Relaxed structures: amorphous SiO2/HfO2 with an oxide layer of 75% Be and 25% Tl

Each slab has the added oxide between SiO2 below and HfO2 above. Learned potentials melted, quenched and relaxed it. DFT then relaxed only its middle, for up to 12 steps.

A slab (Be6Hf24O103Si24Tl2), relaxed in r2SCAN:
159
Lattice="10.5 0 0 0 10.5 0 0 0 28" pbc="T T F"
O 7.549 8.555 5.284
O 10.416 8.448 5.421
O 9.002 6.321 5.466
O 5.518 10.246 5.629
O 6.22 2.295 5.816
Si 8.935 7.883 5.825
O 3.552 1.296 5.926
O 8.865 1.651 6.009
O 2.268 9.375 6.037
O 2.024 6.709 6.078
O 0.997 1.225 6.154
O 0.493 4.634 6.224
Si 5.123 1.172 6.306
O 8.237 4.099 6.276
Si 1.264 8.144 6.325
Si 6.49 9.203 6.363
Si 7.66 2.62 6.528
Si 9.44 5.14 6.494
Si 2.34 0.419 6.56
Si 1.809 5.321 6.945
Si 10.136 1.412 6.979
O 3.163 4.462 7.247
O 5.609 8.139 7.219
O 8.773 8.165 7.434
O 7.305 10.165 7.411
O 9.89 0.076 7.857
O 5.156 1.197 7.944
O 0.75 8.021 7.874
O 10.246 2.674 8.008
O 9.471 5.821 7.971
O 7.465 2.416 8.132
Si 8.641 9.618 8.136
O 2.434 0.303 8.17
O 1.423 5.681 8.498
O 5.323 3.706 8.644
Si 4.047 4.688 8.639
O 4.529 6.225 8.65
Si 0.167 6.698 8.67
Si 5.025 7.752 8.695
Si 6.013 2.256 8.841
O 3.753 8.69 9.111
Si 2.803 9.935 9.489
Si 10.051 2.724 9.675
O 8.544 9.226 9.674
O 6.142 8.162 9.829
O 3.187 4.177 9.937
O 1.388 9.479 10.144
O 1.077 2.414 10.217
O 0.127 7.108 10.19
O 8.93 1.675 10.325
O 6.244 1.909 10.37
O 9.689 4.174 10.365
O 3.612 0.297 10.595
Si 7.343 8.842 10.696
Si 2.202 3.382 10.943
Si 0.882 8.257 11.084
Si 7.532 1.38 11.203
O 7.206 10.298 11.434
O 1.338 4.453 11.825
O 7.727 7.758 11.833
O 3.071 2.412 11.94
Si 10.215 4.651 11.868
O 10.092 8.733 11.968
Si 3.564 0.836 12.124
O 2.004 7.806 12.086
O 9.702 6.087 12.359
Tl 0.005 0.679 12.603
O 7.544 2.17 12.601
Si 9.14 7.576 12.638
O 2.481 -0.001 13.029
O 4.904 0.6 12.989
O 9.638 3.635 12.979
Be 2.323 8.647 13.334
Si 8.377 2.951 13.772
O 3.721 8.16 13.975
O 9.116 7.896 14.194
Hf 4.891 9.684 14.501
Tl 3.766 3.369 14.574
O 7.507 4.022 14.608
O 1.309 9.107 14.553
Be 2.101 0.096 14.673
O 9.081 1.868 14.723
O 6.788 9.131 14.876
Be 8.263 8.845 14.974
O 1.275 1.433 15.15
Be 10.418 2.186 15.326
O 1.966 5.668 15.32
O 5.026 5.633 15.512
O 3.471 0.059 15.618
Hf 3.522 6.872 15.68
Hf 0.514 8.425 16.231
O 4.818 8.354 16.22
Hf 6.644 4.727 16.259
O 8.782 9.082 16.423
O 0.013 3.067 16.654
O 5.561 3.097 16.662
O 10.37 6.515 16.767
O 7.427 6.601 16.809
O 2.393 8.399 16.951
Hf 6.696 8.453 17.034
O 0.4 10.267 17.002
Hf 1.411 5.067 17.129
Hf 1.504 1.49 17.225
O 5.859 10.341 17.218
O 2.539 3.336 17.344
O 3.046 6.05 17.714
Hf 3.918 9.614 17.703
Be 6.541 1.053 17.859
O 8.008 4.476 17.859
O 8.096 1.274 17.98
O 3.106 0.913 18.165
Hf 9.221 3.011 18.288
Hf 4.37 3.104 18.254
Hf 9.007 6.595 18.256
Hf 9.3 10.004 18.287
O 5.048 8.028 18.635
O 0.006 4.808 18.727
O 5.142 4.936 18.729
O 10.417 8.255 18.653
O 7.897 8.428 18.67
O 0.11 1.415 18.77
Be 4.267 6.385 18.767
O 5.564 1.631 18.852
O 4.083 3.066 20.386
O 9.335 3.069 20.376
O 4.084 6.563 20.386
O 9.335 6.562 20.376
O 4.088 10.063 20.384
O 9.338 10.061 20.376
O 1.363 3.057 20.578
O 6.609 3.062 20.581
O 1.363 6.557 20.58
O 6.612 6.56 20.582
O 1.365 10.058 20.575
O 6.612 10.06 20.577
Hf 0.253 1.307 20.86
Hf 5.5 1.31 20.87
Hf 0.249 4.808 20.863
Hf 5.497 4.811 20.871
Hf 0.252 8.307 20.861
Hf 5.501 8.311 20.869
Hf 2.833 3.056 21.97
Hf 8.087 3.061 21.964
Hf 2.834 6.557 21.97
Hf 8.088 6.559 21.965
Hf 2.835 10.057 21.967
Hf 8.089 10.059 21.962
O 4.13 1.31 22.341
O 9.382 1.313 22.33
O 4.128 4.811 22.344
O 9.381 4.813 22.337
O 4.13 8.309 22.341
O 9.383 8.309 22.332
O 1.688 1.305 22.391
O 6.943 1.31 22.391
O 1.687 4.805 22.393
O 6.941 4.81 22.394
O 1.688 8.309 22.392
O 6.942 8.312 22.392

A slab (Be6Hf24O103Si24Tl2), relaxed in r2SCAN:
159
Lattice="10.5 0 0 0 10.5 0 0 0 28" pbc="T T F"
O 5.884 4.93 5.234
O 6.747 2.186 5.32
O 7.482 9.965 5.386
O 4.007 6.961 5.518
O 6.456 7.503 5.532
O 4.28 2.982 5.683
O 2.08 8.963 5.726
O 2.395 1.121 5.802
Si 5.82 3.424 5.89
O 1.711 3.65 5.886
O 1.597 6.34 5.856
Si 5.43 6.338 5.961
Si 7.099 0.85 6.186
Si 2.645 7.499 6.208
O 8.898 7.745 6.245
Si 7.484 8.54 6.198
Si 2.865 2.581 6.323
O 9.919 5.189 6.305
Si 1.023 4.974 6.497
Si 1.762 10.338 6.557
O 0.201 0.15 6.886
O 5.765 0.5 7.086
Si 9.241 6.435 7.135
O 8.332 1.097 7.206
O 6.34 3.605 7.431
O 5.428 6.012 7.576
O 7.07 8.876 7.746
O 7.943 5.783 7.826
O 2.886 7.628 7.812
O 3.097 2.569 7.922
Si 9.657 0.679 8.017
O 2.472 10.2 8
O 1.308 4.886 8.099
Si 6.574 5.019 8.213
O 10.321 6.966 8.256
Si 6.027 9.979 8.337
Si 3.154 8.936 8.734
O 10.076 2.051 8.811
O 4.735 9.194 8.864
O 9.412 9.971 9.081
Si 0.423 5.705 9.195
O 6.645 0.367 9.54
Si 3.108 2.638 9.525
O 9.929 4.52 9.74
O 6.364 4.945 9.784
O 3.557 1.173 10.097
Si 0.034 3.037 10.055
O 1.644 2.996 10.091
O 4.173 3.66 10.124
O 4.043 6.291 10.054
O 2.459 8.441 10.123
Be 2.683 6.767 10.171
O 1.314 6.203 10.406
Si 4.905 5.045 10.527
Si 9.385 9.368 10.567
O 8.948 7.837 10.82
Si 6.903 0.71 11.098
O 0.377 9.677 11.196
O 8.184 10.123 11.445
O 7.655 2.033 11.532
Si 1.82 9.031 11.55
Si 3.845 0.845 11.659
O 10.24 2.724 11.679
O 5.448 0.439 11.843
O 3.044 9.949 12.018
O 5.185 5.18 12.095
Be 8.985 1.933 12.322
Si 8.712 7.278 12.376
O 9.869 6.157 12.496
O 1.642 7.739 12.522
O 3.263 1.949 12.63
O 5.176 7.906 12.613
O 7.352 6.518 12.684
Be 0.799 3.284 12.836
O 1.475 4.76 12.968
Si 0.885 6.287 12.966
Si 5.73 6.433 12.979
Be 8.473 10.075 13.097
O 9.035 8.512 13.398
O 9.276 0.925 13.492
O 7.147 9.981 13.865
Hf 5.256 9.372 14.034
O 0.872 2.625 14.237
O 1.484 10.435 14.159
O 5.357 6.046 14.489
Hf 2.947 1.538 14.631
O 0.973 6.623 14.57
O 4.574 0.55 14.767
O 3.5 8.427 14.875
Hf 1.525 8.591 15.032
Hf 10.469 0.949 15.206
Hf 1.879 4.597 15.227
O 3.312 3.295 15.338
Hf 8.091 9.063 15.517
O 6.108 8.456 15.607
O 10.172 9.443 15.635
Hf 4.522 6.944 16.044
O 2.951 5.797 16.328
O 7.957 0.298 16.387
O 1.921 0.928 16.422
O 0.629 4.277 16.655
O 1.83 8.368 17
O 8.181 7.821 17.129
O 10.11 1.635 17.208
O 5.72 6.274 17.426
O 4.489 8.504 17.768
Be 3.061 8.903 17.877
Be 8.645 6.649 18.016
Hf 8.491 0.816 18.236
Tl 5.401 4.091 18.243
Tl 5.101 0.903 18.261
Hf 1.222 1.052 18.279
O 10.13 6.393 18.28
Hf 6.39 7.929 18.403
Hf 1.075 4.827 18.475
Hf 0.57 8.177 18.581
O 10.188 9.983 18.637
O 7.664 2.453 18.877
O 1.895 2.879 18.884
O 2.295 9.785 18.918
O 7.303 9.768 18.927
O 2.099 6.41 18.974
O 7.584 6.391 19.049
O 0.913 1.053 20.588
O 6.165 1.05 20.59
O 0.909 4.54 20.598
O 6.16 4.54 20.592
O 0.912 8.039 20.588
O 6.163 8.04 20.586
O 3.438 1.043 20.779
O 8.688 1.046 20.786
O 3.434 4.539 20.792
O 8.685 4.543 20.795
O 3.434 8.037 20.776
O 8.685 8.045 20.783
Hf 2.318 2.79 21.078
Hf 7.57 2.794 21.08
Hf 2.317 6.287 21.077
Hf 7.57 6.293 21.075
Hf 2.322 9.791 21.065
Hf 7.572 9.795 21.073
Hf 4.904 1.04 22.169
Hf 10.157 1.044 22.173
Hf 4.905 4.538 22.175
Hf 10.153 4.542 22.181
Hf 4.902 8.037 22.165
Hf 10.154 8.043 22.17
O 6.194 2.792 22.549
O 0.944 6.295 22.549
O 6.193 6.292 22.541
O 0.945 9.795 22.532
O 6.193 9.791 22.537
O 0.946 2.79 22.552
O 3.754 2.786 22.604
O 9.006 2.793 22.609
O 3.755 6.293 22.601
O 9.004 6.298 22.603
O 3.755 9.788 22.59
O 9.007 9.794 22.601

A slab (Be6Hf24O103Si24Tl2), relaxed in r2SCAN:
159
Lattice="10.5 0 0 0 10.5 0 0 0 28" pbc="T T F"
O 0.84 8.941 5.213
O 9.098 7.178 5.455
O 5.346 7.885 5.532
O 3.725 9.862 5.476
O 8.989 4.465 5.717
O 6.382 10.398 5.667
O 1.665 0.791 5.78
O 8.192 1.866 5.872
O 2.261 3.598 5.944
O 4.191 5.452 5.908
O 6.791 5.821 5.933
Si 2.143 9.735 5.917
Si 9.937 8.491 5.992
Si 5.168 9.394 6.1
O 8.937 9.77 6.082
Si 8.383 5.905 6.202
Si 5.375 6.476 6.33
Si 7.77 0.373 6.381
Si 1.586 2.216 6.542
Si 9.028 3.075 6.569
O 0.037 2.566 6.748
Si 2.922 4.879 6.736
O 1.899 6.135 6.975
O 2.336 8.826 7.278
O 10.449 7.977 7.446
O 5.347 9.317 7.728
O 8.534 5.994 7.827
Si 1.474 7.513 7.755
O 2.355 1.893 7.928
O 5.153 6.781 7.928
O 7.542 0.557 7.976
O 8.458 3.424 8.067
O 3.437 4.273 8.167
Si 5.214 8.133 8.843
Si 8.52 4.809 8.938
Si 2.932 2.97 8.982
O 1.757 7.194 9.299
Si 7.277 10.115 9.323
O 6.836 8.533 9.356
O 4.151 2.057 9.518
O 9.833 5.077 9.823
O 7.203 4.614 9.944
O 4.229 8.522 9.983
O 6.142 0.435 10.117
O 8.651 10.36 10.221
O 2.047 3.376 10.273
O 0.141 1.681 10.604
Si 4.953 1.313 10.668
O 8.17 2.413 10.823
Si 2.052 7.367 10.89
Si 9.169 1.162 11.006
Si 7.003 3.462 11.09
Be 3.63 9.28 11.23
O 5.631 2.631 11.41
Si 1.083 2.741 11.417
Si 10.173 5.458 11.357
O 3.396 6.54 11.437
O 2.129 8.877 11.396
O 0.794 6.562 11.577
O 4.103 0.389 11.701
O 0.193 4.021 11.992
O 8.81 6.022 12.06
O 6.051 6.596 12.218
O 7.096 4.197 12.543
Si 4.494 7.051 12.533
O 9.244 0.99 12.625
O 1.806 2.019 12.661
O 4.44 8.666 12.679
Si 7.356 5.809 12.767
Be 4.496 10.183 13.15
Be 1.793 0.873 13.642
Tl 4.792 2.815 13.892
O 4.009 6.317 13.914
O 5.696 0.309 13.971
Si 9.469 0.289 14.039
O 8.723 9.36 14.03
O 2.998 0.017 14.265
Tl 9.301 3.784 14.268
O 7.569 5.918 14.348
O 0.501 0.578 14.555
Hf 7.053 9.929 15.008
O 6.289 8.11 15.241
O 8.667 1.024 15.292
Hf 2.776 6.376 15.417
Be 7.043 6.765 15.432
O 1.921 8.235 15.431
O 1.459 4.933 15.455
Si 2.735 9.662 15.625
O 4.05 9.388 16.571
Hf 10.496 1.197 16.697
O 9.574 3.096 16.818
O 4.304 6.492 16.77
O 1.832 10.38 16.818
O 9.841 6.385 16.984
O 7.058 6.529 16.975
O 9.765 9.716 16.952
O 1.552 2.676 17.09
O 6.851 9.893 17.066
Hf 0.541 4.609 17.272
Hf 5.681 8.088 17.296
O 1.823 6.45 17.428
Hf 0.385 8.084 17.409
O 6.457 2.83 17.476
Be 5.864 1.515 18.11
Be 5.824 4.078 18.145
O 4.345 1.22 18.278
O 4.324 4.319 18.392
O 9.434 1.171 18.457
Hf 8.314 2.928 18.495
Hf 8.368 6.347 18.516
Hf 8.32 9.862 18.531
Hf 2.908 2.705 18.575
Hf 3.381 6.18 18.605
Hf 3.098 9.923 18.553
O 9.485 4.618 18.784
O 4.244 8.091 18.81
O 9.462 8.092 18.842
O 1.638 8.499 18.941
O 1.82 4.528 18.992
O 6.942 4.696 19.029
O 6.953 8.137 18.994
O 1.878 1.034 19.127
O 6.986 1.052 19.085
O 2.931 2.868 20.687
O 8.179 2.879 20.679
O 2.933 6.374 20.686
O 8.182 6.365 20.678
O 2.929 9.871 20.686
O 8.177 9.867 20.678
O 0.405 2.873 20.873
O 5.653 2.873 20.873
O 0.408 6.373 20.878
O 5.656 6.371 20.871
O 0.403 9.873 20.873
O 5.652 9.873 20.874
Hf 1.522 1.122 21.169
Hf 6.769 1.122 21.162
Hf 1.525 4.622 21.169
Hf 6.776 4.622 21.164
Hf 1.524 8.123 21.171
Hf 6.771 8.122 21.161
Hf 4.19 2.87 22.269
Hf 9.437 2.872 22.263
Hf 4.193 6.37 22.267
Hf 9.437 6.37 22.265
Hf 4.187 9.87 22.27
Hf 9.435 9.87 22.262
O 2.896 1.121 22.641
O 8.146 1.123 22.627
O 2.901 4.623 22.639
O 8.148 4.624 22.64
O 2.899 8.123 22.642
O 8.147 8.119 22.631
O 0.086 1.121 22.691
O 5.339 1.122 22.694
O 0.09 4.62 22.693
O 5.343 4.621 22.692
O 0.087 8.123 22.694
O 5.341 8.12 22.69

A slab (Be6Hf24O103Si24Tl2), relaxed in r2SCAN:
159
Lattice="10.5 0 0 0 10.5 0 0 0 28" pbc="T T F"
O 9.739 0.756 5.163
O 1.187 9.284 5.293
O 9.006 8.667 5.491
O 8.738 3.546 5.59
O 8.251 6.157 5.574
Si 10.173 9.781 5.749
O 2.245 6.961 5.95
O 3.973 8.956 5.892
O 6.047 0.08 6.008
Si 9.345 2.083 6.074
O 5.645 2.652 6.099
O 3.972 4.904 6.099
O 6.487 8.022 6.161
Si 2.411 8.58 6.164
Si 8.047 7.609 6.288
Si 8.325 4.835 6.511
O 3.032 2.526 6.617
Si 5.438 9.182 6.567
O 0.265 2.458 6.74
Si 4.377 3.445 6.731
Si 6.451 1.424 6.811
O 8.058 1.578 6.934
Si 2.793 5.747 6.878
O 1.712 4.614 7.35
Si 1.647 2.975 7.372
O 6.914 4.845 7.358
O 10.213 9.863 7.37
O 9.506 5.06 7.624
O 2.159 9.079 7.7
O 8.411 7.379 7.897
O 3.34 6.514 8.19
O 5.422 9.258 8.21
O 5.941 1.275 8.344
O 4.755 3.789 8.291
O 0.404 7.352 8.293
Si 0.667 8.96 8.314
Si 9.608 6.411 8.522
Si 6.05 4.673 8.739
O 1.731 2.239 8.801
Si 5.323 0.037 9.236
O 5.71 6.203 9.185
Si 4.184 6.627 9.518
O 3.84 0.067 9.803
O 0.5 9.535 9.794
O 6.734 3.876 9.968
O 9.354 5.92 10.024
Si 1.6 2.626 10.37
O 0.709 3.987 10.357
O 3.671 5.502 10.576
O 3.873 7.864 10.564
O 6.251 10.379 10.589
Be 3.364 9.414 10.685
Si 9.943 4.753 10.978
O 0.811 1.393 11.059
Si 0.875 10.24 11.212
O 2.84 2.924 11.397
O 8.886 3.579 11.361
Si 7.247 3.526 11.468
O 2.273 9.687 11.701
Si 3.766 6.419 11.93
O 6.881 2.013 11.966
Si 6.359 0.472 12.088
O 10.369 5.56 12.286
O 10.169 10.061 12.25
O 6.82 4.585 12.568
O 2.324 6.698 12.594
O 5.184 6.866 12.6
Be 8.976 9.366 12.724
Be 5.612 5.383 12.815
O 7.498 10.041 12.835
Si 3.114 3.553 12.875
O 4.148 4.8 12.87
O 5.005 0.371 13.023
Si 1.14 5.785 13.255
Tl 9.991 1.947 13.404
O 1.748 4.252 13.479
O 8.818 8.268 13.766
O 3.696 2.465 13.897
Be 7.415 8.955 13.985
Si 4.29 1.03 14.382
O 0.543 6.549 14.494
Be 9.669 7.232 14.598
Tl 4.074 8.141 14.739
O 3.028 0.302 15.145
O 6.613 8.859 15.236
O 5.468 1.085 15.496
O 8.905 6.819 15.855
Be 7.663 7.889 16.062
Hf 6.256 10.469 16.94
O 0.655 1.311 17.044
O 7.973 1.279 17.032
Hf 2.389 0.018 17.084
O 0.797 4.125 17.109
O 6.861 7.034 17.063
O 8.066 9.209 17.139
O 0.736 9.301 17.107
O 7.721 4.356 17.222
Hf 9.634 5.466 17.244
O 0.921 6.581 17.211
O 4.173 6.63 17.157
O 4.315 9.569 17.205
O 4.259 4.111 17.263
Hf 9.579 0.128 17.613
Hf 2.523 5.416 17.651
Hf 5.889 5.419 17.67
O 2.754 1.573 18.329
O 5.878 1.55 18.331
Hf 7.799 2.757 18.541
Hf 0.75 2.738 18.568
Hf 4.331 2.731 18.717
O 9.385 6.805 18.7
Hf 0.782 7.968 18.672
Hf 4.271 8.072 18.67
Hf 7.642 7.933 18.75
O 9.526 1.582 19.002
O 9.55 4.067 19.017
O 2.487 9.34 19.027
O 6.097 9.332 19.026
O 2.556 6.81 19.084
O 2.464 4.03 19.163
O 6.066 3.991 19.181
O 5.904 6.701 19.23
O 9.576 9.319 19.187
O 0.755 2.92 20.792
O 4.279 2.921 20.794
O 7.768 2.918 20.798
O 0.769 8.171 20.79
O 4.289 8.172 20.787
O 7.779 8.169 20.793
O 0.77 0.198 20.983
O 4.275 0.2 20.981
O 7.773 0.2 20.99
O 0.772 5.446 20.99
O 4.277 5.447 20.991
O 7.773 5.449 20.996
Hf 2.522 4.34 21.275
Hf 6.025 4.334 21.283
Hf 9.519 4.334 21.281
Hf 2.524 9.589 21.267
Hf 6.026 9.585 21.271
Hf 9.521 9.584 21.274
Hf 0.766 1.672 22.375
Hf 4.271 1.67 22.376
Hf 7.769 1.671 22.383
Hf 0.775 6.923 22.376
Hf 4.28 6.925 22.375
Hf 7.778 6.925 22.382
O 2.514 2.97 22.742
O 2.53 8.223 22.739
O 2.52 0.53 22.793
O 6.017 0.525 22.799
O 9.522 0.525 22.801
O 6.019 2.968 22.76
O 9.513 2.968 22.758
O 2.526 5.783 22.799
O 6.025 5.78 22.807
O 9.528 5.778 22.805
O 6.03 8.222 22.751
O 9.526 8.221 22.753

A slab (Be6Hf24O103Si24Tl2), relaxed in r2SCAN:
159
Lattice="10.5 0 0 0 10.5 0 0 0 28" pbc="T T F"
O 8.508 2.124 5.385
O 2.84 7.321 5.435
O 8 7.351 5.396
O 0.157 7.94 5.353
O 0.565 1.267 5.54
O 2.162 9.77 5.55
O 5.884 2.443 5.625
O 5.411 6.386 5.6
O 3.276 1.653 5.756
O 7.429 4.682 5.754
O 9.048 9.944 5.751
Si 1.643 8.293 5.932
Si 9.534 1 6.018
Si 9.2 8.319 6.002
Si 7.337 3.072 6.059
Si 6.974 6.236 6.072
Si 1.981 0.748 6.165
Si 3.934 6.487 6.295
O 3.195 5.057 6.52
Si 4.66 1.943 6.575
O 4.979 0.571 7.39
O 1.437 8.235 7.529
O 9.583 1.3 7.622
O 9.196 7.953 7.605
O 7.467 2.858 7.667
O 4.41 3.12 7.664
O 7.012 6.582 7.673
O 4.149 7.168 7.736
O 1.915 0.639 7.81
Si 3.121 4.091 7.808
O 1.792 3.168 7.94
O 7.395 0.229 8.237
Si 8.22 1.629 8.425
Si 5.835 0.018 8.643
Si 8.152 7.243 8.633
Si 1.863 1.843 8.902
O 5.47 9.005 8.875
Si 4.315 7.936 9.122
Si 1.407 8.319 9.111
O 3.368 4.708 9.309
O 8.976 6.047 9.468
O 2.928 8.652 9.539
O 0.466 9.495 9.605
O 0.851 6.979 9.835
O 7.931 8.351 9.79
O 3.109 2.13 9.886
O 5.569 0.894 9.959
O 0.661 1.521 9.965
O 8.424 2.045 9.952
O 4.695 7.048 10.404
Si 3.5 3.59 10.487
Si 10.016 6.486 10.638
Si 0.407 0.105 10.781
Be 8.864 8.822 10.937
O 4.968 3.264 11.107
Si 5.373 1.68 11.322
Si 8.164 2.61 11.424
O 9.475 10.229 11.43
O 7.997 4.202 11.529
O 0.182 5.25 11.598
O 2.506 4.005 11.683
O 9.401 7.506 11.761
O 1.716 10.474 11.775
Si 4.1 7.322 11.896
O 6.848 1.8 12.046
O 2.614 6.628 11.957
O 4.269 0.959 12.232
Si 1.745 5.319 12.232
O 3.868 8.905 12.189
Be 9.282 4.327 12.443
O 9.442 2.54 12.457
Si 3.132 10.298 12.552
O 5.236 6.698 12.85
Tl 6.122 4.358 13.527
Be 9.953 2.065 13.814
O 9.098 5.02 13.791
O 1.641 5.179 13.836
Tl 7.487 10.429 14.027
O 2.872 0.05 14.126
Be 5.447 7.361 14.209
O 0.732 2.746 14.357
Hf 8.925 6.801 14.354
O 3.271 3.259 14.829
Si 1.793 3.893 14.775
O 6.926 7.37 14.845
O 4.149 7.839 14.83
O 0.092 7.619 14.903
O 9.321 1.392 15.045
O 5.47 1.19 15.23
Hf 3.499 1.366 15.413
Be 6.137 1.912 16.319
O 1.226 4.168 16.298
Hf 10.405 2.386 16.393
O 8.814 6.364 16.378
O 1.747 1.426 16.54
Hf 3.695 7.937 16.633
O 6.024 3.38 16.743
O 8.818 8.91 16.721
O 5.551 9.047 16.717
O 1.889 9.157 16.65
Hf 0.3 7.775 16.85
O 8.75 3.474 16.878
Hf 7.084 7.631 16.946
O 2.188 6.631 17.043
O 5.089 6.479 17.106
O 3.876 0.917 17.502
O 7.091 1.189 17.529
Be 7.425 2.884 17.518
Hf 1.847 0.046 18.031
O 10.307 1.072 17.953
Hf 5.514 4.82 18.105
Hf 1.748 5.01 18.143
Hf 8.946 5.093 18.118
Hf 5.374 10.318 18.188
Hf 8.842 10.264 18.161
O 7.214 6.198 18.344
O 0.074 6.316 18.289
O 3.621 4.18 18.561
O 0.146 9.145 18.592
O 3.677 9.127 18.634
O 0.18 3.793 18.652
O 7.138 9.101 18.677
O 7.244 3.751 18.781
O 1.909 5.035 20.294
O 5.406 5.041 20.292
O 8.908 5.035 20.289
O 1.91 10.283 20.293
O 5.407 10.29 20.29
O 8.904 10.286 20.29
O 1.907 2.506 20.486
O 5.406 2.513 20.484
O 8.908 2.509 20.486
O 1.907 7.756 20.487
O 5.407 7.763 20.49
O 8.907 7.758 20.481
Hf 0.158 3.623 20.775
Hf 3.656 3.626 20.775
Hf 7.157 3.627 20.773
Hf 0.158 8.872 20.772
Hf 3.655 8.875 20.777
Hf 7.158 8.877 20.773
Hf 1.906 1.036 21.877
Hf 5.406 1.04 21.874
Hf 8.905 1.038 21.875
Hf 1.906 6.286 21.879
Hf 5.406 6.29 21.878
Hf 8.906 6.289 21.873
O 0.157 4.993 22.247
O 3.658 4.994 22.25
O 7.157 4.995 22.247
O 0.155 10.242 22.244
O 7.157 10.245 22.248
O 0.157 2.184 22.305
O 3.656 2.186 22.301
O 7.156 2.187 22.299
O 0.154 7.435 22.301
O 3.655 7.435 22.305
O 7.16 7.437 22.3
O 3.658 10.244 22.25

A slab (Be6Hf24O103Si24Tl2), relaxed in r2SCAN:
159
Lattice="10.5 0 0 0 10.5 0 0 0 28" pbc="T T F"
O 2.934 7.616 5.108
O 2.021 5.082 5.261
O 2.283 10.496 5.476
O 10.009 3.853 5.627
O 4.697 5.555 5.666
Si 3.159 6.142 5.792
O 1.854 2.555 5.881
O 7.084 4.106 5.882
Si 2.674 8.983 5.99
Si 1.091 3.98 6.06
O 6.705 0.15 6.24
O 4.266 1.364 6.447
O 9.384 10.019 6.436
Si 2.622 1.268 6.46
Si 8.585 3.684 6.473
Si 6.032 5.204 6.556
O 4.204 9.258 6.567
Si 5.177 0.056 6.846
O 8.49 2.088 6.817
O 6.965 6.523 6.809
O 1.292 8.655 6.821
Si 8.154 0.487 6.967
O 9.471 7.399 7.04
Si 10.236 8.835 7.232
O 2.877 6.383 7.379
O 1.141 4.42 7.626
O 8.774 4.814 7.653
Si 8.352 6.4 7.672
O 2.164 1.002 8.019
O 5.543 4.683 8.029
Si 2.068 5.465 8.442
O 5.476 10.496 8.409
O 8.065 0.122 8.546
O 10.206 9.215 8.813
O 6.536 2.268 8.867
O 3.923 2.739 8.921
Si 5.402 3.415 9.068
O 1.042 6.72 9.093
O 7.871 6.858 9.136
Si 6.697 0.682 9.23
Si 2.867 1.588 9.376
O 2.968 5.107 9.714
Si 0.36 8.021 9.831
O 3.612 0.441 10.188
O 1.748 2.15 10.409
O 5.662 3.885 10.586
Si 8.331 6.554 10.629
O 6.771 0.319 10.784
O 8.421 4.894 10.759
O 9.7 7.366 10.832
O 1.196 8.915 10.88
O 0.515 4.301 11.084
O 9.224 2.387 11.294
Si 3.125 5.411 11.312
O 4.178 8.748 11.423
Si 9.498 3.95 11.527
Si 1.58 3.172 11.637
Si 3.765 10.255 11.631
O 4.596 6.044 11.67
O 7.256 6.763 11.806
O 2.972 3.929 11.987
O 2.18 6.476 11.985
Hf 6.268 4.965 12.057
Be 4.368 7.541 12.276
Si 6.439 0.306 12.367
Si 1.121 9.451 12.417
O 4.854 0.655 12.496
O 2.403 10.462 12.523
O 10.264 10.317 12.723
O 6.632 9.317 12.985
Hf 9.412 1.536 13.085
O 0.96 2.638 13.055
O 9.308 4.18 13.134
O 7.467 1.228 13.191
Be 1.664 6.87 13.339
O 1.22 8.303 13.524
Tl 8.941 7.782 13.597
O 5.989 4.058 13.714
O 4.691 7.633 13.754
Si 5.822 8.63 14.245
O 1.332 5.832 14.491
Hf 0.18 3.903 14.714
Tl 3.045 1.279 14.898
O 9.742 2.151 15.033
O 7.005 7.948 15.08
O 5.213 9.824 15.21
Be 0.245 6.514 15.552
Hf 5.735 3.785 15.695
O 3.943 4.867 15.703
Be 2.417 5.34 15.675
O 9.683 5.367 15.659
O 5.55 1.72 16.106
O 6.762 5.507 16.075
Be 6.695 7.019 16.244
O 1.527 4.022 16.316
Si 5.952 0.191 16.368
O 7.646 3.335 16.377
O 7.586 10.465 16.431
O 10.474 7.688 16.504
O 2.387 6.622 16.696
Hf 8.664 1.762 17.007
O 5.302 7.426 17.074
O 2.679 10.416 17.063
O 10.143 0.325 17.186
Hf 8.404 5.055 17.248
O 7.872 7.245 17.439
Hf 9.123 8.98 17.404
Hf 4.175 5.835 17.52
Be 3.751 9.581 17.723
O 9.787 3.264 17.787
O 5.263 4.176 17.791
O 5.336 10.047 17.835
Hf 1.07 3.901 18.342
Hf 1.235 7.166 18.279
Hf 1.264 0.134 18.377
O 10.369 5.68 18.555
Hf 6.293 8.015 18.723
O 0.209 8.867 18.67
O 7.845 1.515 18.789
O 1.808 2.071 18.827
O 2.557 5.414 18.785
O 3.063 8.655 18.802
O 7.832 9.333 18.957
O 7.706 4.784 19.1
O 4.765 2.086 19.213
O 4.999 6.166 19.581
Hf 5.985 0.685 19.818
Hf 5.852 3.948 19.761
O 7.404 7.234 20.207
O 1.85 0.103 20.386
O 5.378 8.794 20.387
O 9.861 0.078 20.51
O 1.486 3.958 20.511
O 1.704 7.218 20.526
Hf 3.062 1.966 20.648
Hf 8.668 1.823 20.8
O 6.734 2.495 20.808
O 4.11 3.785 20.801
Hf 3.005 5.579 20.826
Hf 8.701 5.646 20.766
O 9.747 7.436 20.764
Hf 3.293 9.003 20.835
O 9.356 3.742 21.005
O 4.289 0.427 21.073
O 7.36 0.239 21.169
Hf 8.364 8.946 21.171
O 6.792 5.159 21.545
Hf 5.918 7.023 21.624
O 3.923 7.169 21.886
Hf 0.669 0.176 22.099
Hf 0.493 3.791 22.205
Hf 0.607 7.329 22.225
O 1.881 2.008 22.311
O 9.877 1.826 22.493
O 1.873 5.433 22.534
O 9.897 5.617 22.546
O 1.962 9.054 22.465
O 7.194 8.149 22.576
O 9.935 9.086 22.649
